Relaxed structures: La(001) on SrF2(111) (fluorite structure)

The metal film is strained to fit the substrate, and the learned potential PET-MAD placed it. DFT then relaxed the substrate's upper half and the film's two nearest planes, with the rest of the film rigid.

The interface (54 F, 40 La and 27 Sr atoms), relaxed in r2SCAN+rVV10:
121
Lattice="6.1129 3.5293 0 -12.2258 14.1172 0 0 0 30.3429" pbc="T T F"
F 0.007 2.352 5.5
F -2.031 5.881 5.5
F 2.044 5.881 5.5
F -8.144 9.411 5.5
F -4.069 9.411 5.5
F 0.007 9.411 5.5
F -10.182 12.94 5.5
F -6.106 12.94 5.5
F -8.144 16.469 5.5
Sr -4.071 4.706 6.324
Sr 0.004 4.706 6.324
Sr 4.08 4.706 6.324
Sr -6.109 8.235 6.324
Sr -2.033 8.235 6.324
Sr -8.146 11.764 6.324
Sr -4.071 11.764 6.324
Sr -10.184 15.294 6.324
Sr -6.109 15.294 6.324
F -2.032 3.53 7.173
F 2.043 3.53 7.173
F -4.07 7.059 7.173
F 0.005 7.059 7.173
F -6.108 10.589 7.173
F -2.032 10.589 7.173
F -12.22 14.118 7.173
F -8.145 14.118 7.173
F -4.07 14.118 7.173
F 2.039 1.176 8.812
F -4.074 4.705 8.812
F 0.002 4.705 8.812
F 4.077 4.705 8.812
F -6.111 8.234 8.812
F -2.036 8.234 8.812
F -8.149 11.764 8.812
F -4.074 11.764 8.812
F -6.111 15.293 8.812
Sr 0 0 9.662
Sr -2.038 3.529 9.662
Sr 2.038 3.529 9.662
Sr -4.075 7.059 9.662
Sr 0 7.059 9.662
Sr -6.113 10.588 9.662
Sr -2.038 10.588 9.662
Sr -8.151 14.117 9.662
Sr -4.075 14.117 9.662
F 4.069 2.347 10.519
F -0.011 2.355 10.495
F -2.037 5.889 10.512
F 2.036 5.881 10.497
F -4.075 9.412 10.494
F 0.007 9.407 10.502
F -10.183 12.944 10.532
F -6.119 12.94 10.519
F -2.04 12.931 10.496
F -6.112 10.561 12.15
F -2.024 10.553 12.148
F 2.007 3.545 12.153
F -2.072 3.557 12.152
F -4.077 7.059 12.153
F -0.003 7.056 12.156
F -8.164 14.108 12.204
F -4.084 14.113 12.182
F -6.127 17.636 12.182
Sr -0.058 2.392 12.954
Sr -2.062 5.924 13.002
Sr 2.022 5.86 12.999
Sr -4.098 9.423 12.987
Sr 0.024 9.374 12.989
Sr -6.139 12.938 13.023
Sr -2.026 12.875 12.959
Sr -8.174 16.446 13.023
Sr -10.177 12.944 13.101
F 1.938 1.274 13.826
F 4.071 4.692 13.825
F -2.05 8.294 13.847
F -8.101 11.631 13.835
F -4.086 11.774 13.821
F -4.028 4.679 13.861
F -0.069 4.777 13.868
F -6.054 8.153 13.857
F -6.113 15.296 13.912
La 1.52 1.933 16.332
La -7.696 10.948 16.343
La 4.036 4.599 16.361
La 0.031 5.186 16.419
La -5.648 7.921 16.401
La 2.045 7.968 16.387
La -2.125 8.562 16.366
La -4.155 11.813 16.372
La -6.08 15.308 16.484
La -9.038 13.593 17.214
La -1.366 3.173 19.196
La -2.835 6.49 19.206
La -1.956 11.447 19.229
La 0.133 8.339 19.421
La -4.913 9.574 19.44
La -6.623 12.745 19.405
La -11.647 14.248 19.363
La -3.705 14.591 19.351
La -8.555 16.112 19.38
La 1.702 4.996 19.465
La 1.23 2.595 21.888
La 4.286 4.36 21.888
La -0.604 5.772 21.888
La -5.495 7.183 21.888
La 2.452 7.536 21.888
La -2.438 8.948 21.888
La -7.328 10.36 21.888
La -4.272 12.124 21.888
La -9.162 13.536 21.888
La -6.106 15.301 21.888
La -1.215 3.301 24.503
La 1.841 5.066 24.503
La -3.049 6.477 24.503
La 0.007 8.242 24.503
La -4.883 9.654 24.503
La -1.827 11.418 24.503
La -6.717 12.83 24.503
La -11.607 14.242 24.503
La -3.661 14.595 24.503
La -8.551 16.006 24.503

The strained film alone (40 La atoms), relaxed in r2SCAN+rVV10:
40
Lattice="6.1129 3.5293 0 -12.2258 14.1172 0 0 0 30.3429" pbc="T T F"
La 1.221 2.583 16.669
La 2.439 7.53 16.676
La -2.44 8.945 16.691
La -7.335 10.335 16.682
La -6.097 15.324 16.694
La -9.188 13.523 16.817
La 4.294 4.367 16.867
La -0.6 5.793 16.914
La -5.504 7.195 16.909
La -4.269 12.129 16.882
La -1.198 3.302 19.345
La -4.895 9.665 19.322
La -6.747 12.842 19.314
La -8.556 15.997 19.306
La 1.86 5.063 19.366
La -3.05 6.488 19.415
La 0.024 8.242 19.377
La -1.817 11.399 19.366
La -11.563 14.262 19.368
La -3.657 14.596 19.355
La 1.23 2.595 21.888
La 4.286 4.36 21.888
La -0.604 5.772 21.888
La -5.495 7.183 21.888
La 2.452 7.536 21.888
La -2.438 8.948 21.888
La -7.328 10.36 21.888
La -4.272 12.124 21.888
La -9.162 13.536 21.888
La -6.106 15.301 21.888
La -1.215 3.301 24.503
La 1.841 5.066 24.503
La -3.049 6.477 24.503
La 0.007 8.242 24.503
La -4.883 9.654 24.503
La -1.827 11.418 24.503
La -6.717 12.83 24.503
La -11.607 14.242 24.503
La -3.661 14.595 24.503
La -8.551 16.006 24.503

The substrate's slab alone (54 F and 27 Sr atoms), relaxed in r2SCAN+rVV10:
81
Lattice="6.1129 3.5293 0 -12.2258 14.1172 0 0 0 30.3429" pbc="T T F"
F 0.007 2.352 5.5
F -2.031 5.881 5.5
F 2.044 5.881 5.5
F -8.144 9.411 5.5
F -4.069 9.411 5.5
F 0.007 9.411 5.5
F -10.182 12.94 5.5
F -6.106 12.94 5.5
F -8.144 16.469 5.5
Sr -4.071 4.706 6.324
Sr 0.004 4.706 6.324
Sr 4.08 4.706 6.324
Sr -6.109 8.235 6.324
Sr -2.033 8.235 6.324
Sr -8.146 11.764 6.324
Sr -4.071 11.764 6.324
Sr -10.184 15.294 6.324
Sr -6.109 15.294 6.324
F -2.032 3.53 7.173
F 2.043 3.53 7.173
F -4.07 7.059 7.173
F 0.005 7.059 7.173
F -6.108 10.589 7.173
F -2.032 10.589 7.173
F -12.22 14.118 7.173
F -8.145 14.118 7.173
F -4.07 14.118 7.173
F 2.039 1.176 8.812
F -4.074 4.705 8.812
F 0.002 4.705 8.812
F 4.077 4.705 8.812
F -6.111 8.234 8.812
F -2.036 8.234 8.812
F -8.149 11.764 8.812
F -4.074 11.764 8.812
F -6.111 15.293 8.812
Sr 0 0 9.662
Sr -2.038 3.529 9.662
Sr 2.038 3.529 9.662
Sr -4.075 7.059 9.662
Sr 0 7.059 9.662
Sr -6.113 10.588 9.662
Sr -2.038 10.588 9.662
Sr -8.151 14.117 9.662
Sr -4.075 14.117 9.662
F 0.001 2.353 10.514
F 4.077 2.353 10.514
F -2.036 5.882 10.514
F 2.039 5.882 10.514
F -8.149 9.412 10.514
F -4.074 9.412 10.514
F 0.001 9.412 10.514
F -10.187 12.941 10.514
F -6.112 12.941 10.514
F -2.036 3.526 12.153
F 2.039 3.525 12.153
F -4.074 7.055 12.153
F 0.001 7.055 12.153
F -6.111 10.584 12.153
F -2.036 10.584 12.153
F -8.149 14.113 12.153
F -4.074 14.113 12.153
F -6.111 17.643 12.153
Sr -0.001 2.35 13.002
Sr -2.038 5.88 13.002
Sr 2.037 5.88 13.002
Sr -4.076 9.409 13.002
Sr -0.001 9.409 13.002
Sr -10.189 12.938 13.002
Sr -6.114 12.938 13.002
Sr -2.038 12.938 13.002
Sr -8.151 16.468 13.002
F 0 4.703 13.824
F 4.075 4.703 13.824
F -6.113 8.232 13.824
F -2.038 8.232 13.824
F 2.038 8.232 13.824
F -8.15 11.762 13.824
F -4.075 11.762 13.824
F -10.188 15.291 13.824
F -6.113 15.291 13.824

The strained film alone (40 La atoms), relaxed in r2SCAN+rVV10:
40
Lattice="6.1129 3.5293 0 -12.2258 14.1172 0 0 0 30.3429" pbc="T T F"
La 0.678 2.274 16.163
La 3.731 4.036 16.163
La -1.157 5.45 16.163
La 1.898 7.214 16.163
La -2.992 8.625 16.163
La -7.881 10.038 16.163
La 0.065 10.39 16.163
La -4.827 11.801 16.163
La -9.714 13.215 16.163
La -6.662 14.977 16.163
La -1.77 2.978 18.721
La 1.286 4.743 18.723
La -3.605 6.154 18.722
La -0.548 7.919 18.722
La -5.438 9.331 18.722
La -2.382 11.096 18.722
La -7.272 12.507 18.723
La -4.216 14.272 18.721
La -9.106 15.683 18.723
La -6.05 17.448 18.721
La 0.676 2.273 21.267
La 3.733 4.038 21.267
La -1.158 5.45 21.267
La 1.899 7.214 21.267
La -2.992 8.626 21.267
La -7.882 10.038 21.267
La 0.065 10.391 21.267
La -4.826 11.802 21.267
La -9.716 13.214 21.267
La -6.659 14.979 21.267
La -1.769 2.979 23.882
La 1.287 4.744 23.882
La -3.603 6.156 23.882
La -0.547 7.92 23.882
La -5.437 9.332 23.882
La -2.38 11.097 23.882
La -7.271 12.508 23.882
La -4.214 14.273 23.882
La -9.105 15.685 23.882
La -6.048 17.449 23.882
